Relaxed surfaces of LaNi3Mn2 (Cmmm)

Miller indices refer to the conventional cell with roughly a = 5.2 Å, b = 8.9 Å, c = 4.1 Å. A slab's termination, or an adsorbate's site, needn't be the most stable one. Unless it was free, the lattice is the bulk crystal's, which may come from another functional.

A (010) slab (3 La, 6 Mn and 9 Ni atoms), relaxed in r2SCAN with the first 6 atoms held:
18
Lattice="4.0829 0 0 0 5.215 0 0 0 27.5105" pbc="T T F"
Ni 2.041 0 12.237
La 0 2.608 12.237
Ni 0 0 13.618
Mn 2.041 1.304 14.446
Mn 2.041 3.911 14.446
Ni 0 2.608 15.273
La 0 0.002 7.793
Ni 2.041 2.604 8.031
Ni 0 2.608 9.276
Mn 2.041 1.274 10.022
Mn 2.041 3.941 10.021
Ni 0 0 10.764
La 0 0 16.63
Ni 2.041 2.608 16.667
Ni 0 2.608 18.131
Mn 2.041 1.351 18.971
Mn 2.041 3.862 18.972
Ni 0 5.214 19.146

A (110) slab (3 La, 6 Mn and 9 Ni atoms, net moment 0.9 μB), relaxed in r2SCAN with the first 6 atoms held:
18
Lattice="4.0829 0 0 0 5.1293 0 0 0 27.5692" pbc="T T F"
La 0 2.478 12.311
Mn 2.041 5.043 12.311
Ni 0 5.093 13.854
Ni 2.041 1.153 14.556
Mn 2.041 3.717 14.556
Ni 0 2.342 15.258
Mn 2.041 2.562 7.923
La 0 5.072 7.878
Ni 0 2.587 9.359
Mn 2.041 1.206 10.059
Ni 2.041 3.812 10.055
Ni 0 5.003 10.708
Mn 2.041 2.38 16.827
La 0 4.964 16.828
Ni 0 2.392 18.476
Ni 2.041 3.7 18.862
Mn 2.041 1.143 19.301
Ni 0 4.757 19.384

A (201) slab (10 La, 20 Mn and 30 Ni atoms), relaxed in r2SCAN:
60
Lattice="8.8342 0 0 0 9.6889 0 0 0 26.6279" pbc="T T F"
Ni 0 9.187 8.406
La 0 6.277 8.762
La 4.417 1.31 8.869
Mn 2.086 3.779 8.897
Mn 6.748 3.779 8.897
Mn 2.315 8.594 8.893
Mn 6.52 8.594 8.893
Ni 1.409 1.302 9.083
Ni 7.426 1.302 9.083
Ni 2.98 6.123 9.166
Ni 5.854 6.123 9.166
Ni 0 3.077 10.053
Ni 4.417 7.915 10.052
Ni 3.086 0.041 11.048
Ni 5.748 0.041 11.048
Ni 1.344 4.902 11.027
Ni 7.49 4.902 11.027
Mn 2.239 2.428 11.112
Mn 6.595 2.428 11.112
La 4.417 4.83 11.103
Mn 2.191 7.27 11.146
Mn 6.643 7.269 11.146
La 0 9.654 11.129
Ni 4.417 1.743 12.19
Ni 0 6.567 12.22
Mn 2.209 1.019 13.314
Mn 6.626 1.019 13.314
La 0 3.447 13.289
Ni 3.041 3.446 13.303
Ni 5.793 3.446 13.302
Mn 2.209 5.863 13.314
Mn 6.626 5.863 13.314
Ni 1.376 8.28 13.325
La 4.417 8.28 13.339
Ni 7.459 8.28 13.326
Ni 0 0.294 14.438
Ni 4.417 5.159 14.408
La 4.417 2.073 15.499
Mn 2.226 4.457 15.482
Mn 6.608 4.457 15.481
La 0 6.896 15.525
Mn 2.178 9.298 15.516
Mn 6.657 9.299 15.516
Ni 1.331 1.996 15.58
Ni 7.503 1.996 15.58
Ni 3.073 6.825 15.601
Ni 5.761 6.825 15.6
Ni 0 3.811 16.576
Ni 4.417 8.649 16.575
Ni 3.008 0.735 17.545
Ni 5.826 0.735 17.545
Ni 1.437 5.604 17.462
Ni 7.397 5.603 17.462
Mn 2.103 3.133 17.735
Mn 6.732 3.133 17.735
Mn 2.331 7.948 17.731
Mn 6.503 7.947 17.731
La 0 0.728 17.759
La 4.417 5.449 17.866
Ni 4.417 2.54 18.222

A (100) slab (4 La, 8 Mn and 12 Ni atoms), relaxed in r2SCAN:
24
Lattice="4.0829 0 0 0 8.8342 0 0 0 26.0701" pbc="T T F"
Mn 2.041 2.597 7.827
La 0 8.745 9.111
Ni 0 3.065 9.176
Ni 2.041 4.431 9.408
Ni 0 5.644 9.368
Mn 2.041 2.131 10.389
Mn 2.041 6.625 10.442
Ni 0 1.331 11.616
Ni 2.041 8.814 11.65
Ni 0 7.453 11.672
La 0 4.396 11.81
Mn 2.041 2.188 13.007
Mn 2.041 6.605 13.063
La 0 8.813 14.26
Ni 0 3.036 14.398
Ni 2.041 4.397 14.42
Ni 0 5.748 14.453
Mn 2.041 2.208 15.628
Mn 2.041 6.548 15.681
Ni 2.041 0.014 16.662
Ni 0 1.227 16.701
Ni 0 7.483 16.894
La 0 4.328 16.959
Mn 2.041 7.015 18.243

A (001) slab (3 La, 6 Mn and 9 Ni atoms, net moment 0.1 μB), relaxed in r2SCAN with the first 6 atoms held:
18
Lattice="5.1293 0 0 -2.4782 4.4909 0 0 0 25.8471" pbc="T T F"
La 0 0 11.903
Ni 2.515 1.544 11.903
Ni 0.136 2.947 11.903
Mn 2.565 0 13.944
Mn -1.239 2.245 13.944
Ni 1.326 2.245 13.944
La 0 0 7.544
Ni 2.405 1.413 7.942
Ni 0.246 3.078 7.942
Mn -1.239 2.245 9.798
Mn 2.565 0 9.89
Ni 1.326 2.245 9.886
Ni 2.577 1.503 15.976
Ni 0.074 2.988 15.976
La 0 0 16.05
Ni 1.326 2.245 17.883
Mn 2.565 0 18.078
Mn -1.239 2.245 18.072

A (041) slab (12 La, 24 Mn and 36 Ni atoms, net moment 0.1 μB), relaxed in r2SCAN:
72
Lattice="9.6431 0 0 2.8203 10.0415 0 0 0 27.2953" pbc="T T F"
La 0.12 0.002 7.893
Ni 4.659 1.392 8.84
Mn 7.178 2.007 8.789
Mn 8.047 4.515 8.814
Ni 6.155 6.406 8.804
Mn 8.809 6.993 8.807
Mn 9.343 9.617 8.778
Ni 2.295 1.792 8.957
Ni 3.891 7.312 8.952
Ni 9.547 2.481 9.241
Ni 11.133 8.001 9.213
La 4.754 4.105 9.421
La 6.254 9.059 9.641
Ni 8.334 0.372 10.365
Ni 9.652 5.392 10.544
Mn 1.727 3.588 10.629
Mn 2.416 6.085 10.616
Mn 1.096 1.013 10.843
Ni 5.909 1.054 10.789
Ni 7.328 6.063 10.768
Mn 3.235 8.609 10.836
Ni 3.548 1.8 11.013
Ni 4.923 6.653 11.008
La 8.294 3.052 11.72
La 9.728 8.137 11.714
Ni 3.549 4.427 12.187
Ni 4.877 9.462 12.507
Mn 5.228 2.621 12.647
Mn 5.938 5.08 12.638
Mn 6.626 7.61 12.643
Mn 4.498 0.097 12.65
Ni 9.318 0.095 12.701
Ni 10.806 5.088 12.703
Ni 8.433 5.76 12.919
Ni 6.969 0.749 12.981
La 3.522 7.008 13.642
La 2.167 2.228 13.653
Ni 8.363 8.487 14.314
Ni 6.898 3.476 14.376
Ni 4.525 4.148 14.592
Mn 10.103 6.615 14.648
Ni 6.013 9.141 14.594
Mn 10.834 9.138 14.645
Mn 8.706 1.626 14.653
Mn 9.393 4.156 14.657
Ni 3.632 9.815 14.788
Ni 2.14 4.809 15.108
La 5.603 1.099 15.581
La 7.038 6.184 15.576
Ni 0.765 2.583 16.287
Ni 2.14 7.436 16.282
Mn 2.453 0.627 16.46
Ni 8.004 3.173 16.528
Mn 4.592 8.223 16.453
Ni 9.422 8.182 16.507
Mn 3.272 3.151 16.68
Mn 3.962 5.648 16.667
Ni 5.68 3.844 16.752
Ni 6.997 8.864 16.93
La 9.077 0.177 17.654
La 10.578 5.131 17.875
Ni 4.199 1.235 18.082
Ni 5.785 6.755 18.055
Ni 1.797 1.924 18.343
Ni 3.394 7.444 18.339
Mn 6.523 2.243 18.489
Ni 9.176 2.83 18.492
Mn 7.285 4.721 18.481
Mn 8.154 7.228 18.506
Ni 10.673 7.844 18.456
Mn 8.808 9.661 18.518
La 5.569 9.234 19.402

A (131) slab (10 La, 20 Mn and 30 Ni atoms, net moment 1.5 μB), relaxed in r2SCAN:
60
Lattice="8.9835 0 0 -0.0987 9.6426 0 0 0 26.4973" pbc="T T F"
Mn 0.034 9.544 7.887
La 4.445 8.308 8.732
La -0.003 3.451 8.761
Mn 6.759 1.129 8.92
Mn 2.231 5.906 8.924
Ni 2.059 1.108 9.083
Ni 2.802 3.51 9.105
Ni 6.605 5.978 9.123
Ni 7.175 8.383 9.083
Ni 6.124 3.615 9.168
Ni 1.7 8.391 9.186
Mn 8.914 6.631 9.813
Mn 4.446 1.759 9.854
Ni 5.932 0.012 11.046
Ni 1.377 4.825 11.035
La 4.44 4.828 11.021
Ni 7.521 4.76 10.973
Ni 2.981 9.58 10.974
La 8.969 0.029 11.076
Mn 2.175 2.419 11.135
Ni 6.728 2.405 11.087
Ni 2.201 7.195 11.118
Mn 6.627 7.222 11.151
Mn 4.388 7.909 12.148
Mn 8.92 3.092 12.158
Ni 7.41 1.316 13.16
Ni 2.172 3.774 13.249
Mn 6.664 3.774 13.249
Ni 2.898 6.124 13.174
La 8.897 6.175 13.239
Mn 2.123 8.596 13.249
Ni 6.614 8.596 13.249
Ni 1.445 1.425 13.323
La 4.43 1.373 13.258
Ni 5.918 6.232 13.337
Mn 4.407 4.457 14.339
Mn 8.841 9.283 14.349
Mn 6.7 0.327 15.347
Ni 2.143 0.353 15.379
Mn 2.169 5.13 15.362
Ni 6.599 5.144 15.41
La 4.358 7.52 15.421
Ni 2.967 2.724 15.462
La 8.887 2.721 15.476
Ni 5.806 2.789 15.524
Ni 7.395 7.537 15.451
Ni 1.264 7.611 15.523
Mn 8.881 5.79 16.643
Mn 4.413 0.918 16.685
Ni 7.203 3.933 17.33
Ni 2.545 8.801 17.312
Ni 6.722 1.571 17.374
Ni 1.542 4.038 17.393
Ni 2.284 6.441 17.415
Ni 6.054 8.808 17.414
Mn 2.113 1.642 17.574
Mn 6.569 6.419 17.577
La 4.347 4.098 17.736
La 8.784 8.883 17.765
Mn 4.211 7.647 18.61

A (130) slab (5 La, 10 Mn and 15 Ni atoms, net moment 0.2 μB), relaxed in r2SCAN with the first 8 atoms held:
30
Lattice="4.0829 0 0 0 8.9835 0 0 0 28.4609" pbc="T T F"
Ni 2.041 2.172 12.948
Mn 2.041 6.664 12.948
Ni 0 2.851 14.151
Mn 2.041 4.393 14.23
La 0 8.885 14.23
Ni 0 5.935 14.31
Mn 2.041 2.123 15.513
Ni 2.041 6.614 15.513
Ni 2.041 2.131 8.167
Mn 2.041 4.595 8.93
La 0 8.874 9.006
Ni 0 2.961 9.145
Ni 0 5.943 9.546
Mn 2.041 2.168 10.427
Ni 2.041 6.752 10.396
Ni 0 7.488 11.562
Mn 2.041 8.925 11.637
Ni 0 1.423 11.694
La 0 4.418 11.669
Ni 0 7.332 16.75
La 0 4.328 16.777
Mn 2.041 8.857 16.815
Ni 0 1.339 16.977
Mn 2.041 6.626 18.008
Ni 2.041 2.035 18.124
Ni 0 5.749 18.985
Ni 0 2.8 19.28
La 0 8.727 19.409
Mn 2.041 4.396 19.483
Mn 2.041 2.107 20.601

A (221) slab (12 La, 24 Mn and 36 Ni atoms, net moment 1.3 μB), relaxed in r2SCAN:
72
Lattice="5.1293 0 0 -0.1729 18.6384 0 0 0 27.4452" pbc="T T F"
La 0.124 18.24 7.937
Mn 1.398 6.662 8.702
Mn 2.616 1.759 8.806
Ni 2.588 4.278 8.766
Mn 4.892 10.942 8.799
Ni 4.988 13.499 8.804
Mn 3.671 15.693 8.752
Ni 1.151 15.679 9.024
Ni 3.956 6.341 9.085
Ni 2.488 17.84 9.2
Ni 4.911 8.469 9.398
La 0.044 3.677 9.641
La 2.414 12.888 9.665
Ni 2.685 7.942 10.401
Ni -0.124 17.228 10.42
Ni 1.349 0.703 10.721
Mn 3.949 0.749 10.725
Mn 1.304 9.983 10.673
Mn 2.581 5.402 10.859
Ni 3.835 10.021 10.857
Mn 4.988 14.683 10.863
Ni 2.524 2.856 11.094
Ni -0.105 12.149 11.087
La 0.035 7.149 11.771
La 2.449 16.486 11.752
Ni 0.175 2.197 12.276
Ni 2.57 11.5 12.307
Ni 1.33 4.286 12.727
Mn 3.903 4.259 12.719
Mn 1.233 13.591 12.727
Ni 3.786 13.575 12.739
Mn 2.559 8.956 12.771
Mn -0.078 18.307 12.752
Ni 4.968 15.738 13.132
Ni 2.539 6.402 13.162
La 2.662 1.417 13.724
La -0.011 10.729 13.721
Ni 0.112 5.744 14.283
Ni 2.639 15.046 14.313
Mn 0.092 3.189 14.675
Ni 1.321 7.86 14.718
Mn 3.877 7.886 14.726
Mn 2.556 12.478 14.693
Mn 1.245 17.193 14.718
Ni 3.821 17.209 14.706
Ni 0.081 0.646 15.138
Ni 2.476 9.949 15.169
La 2.616 4.996 15.675
La 0.029 14.298 15.693
Ni 0.127 9.29 16.351
Ni 2.583 18.635 16.358
Ni 3.945 2.125 16.588
Mn 0.07 6.744 16.586
Mn 2.619 16.101 16.582
Ni 1.302 11.443 16.724
Mn 3.831 11.397 16.72
Mn 1.347 2.162 16.772
Ni -0.034 4.204 17.044
Ni 2.603 13.556 17.025
La 2.607 8.469 17.804
La 0.064 17.896 17.78
Ni 2.869 3.677 18.048
Ni -0.01 12.945 18.245
Ni 3.825 5.804 18.36
Ni 1.327 15.105 18.421
Mn 2.888 1.204 18.647
Mn 0.035 10.387 18.639
Ni 2.62 17.286 18.641
Mn 1.253 5.484 18.743
Ni 0.063 7.868 18.68
Mn 3.937 15.091 18.693
La 2.354 12.544 19.508
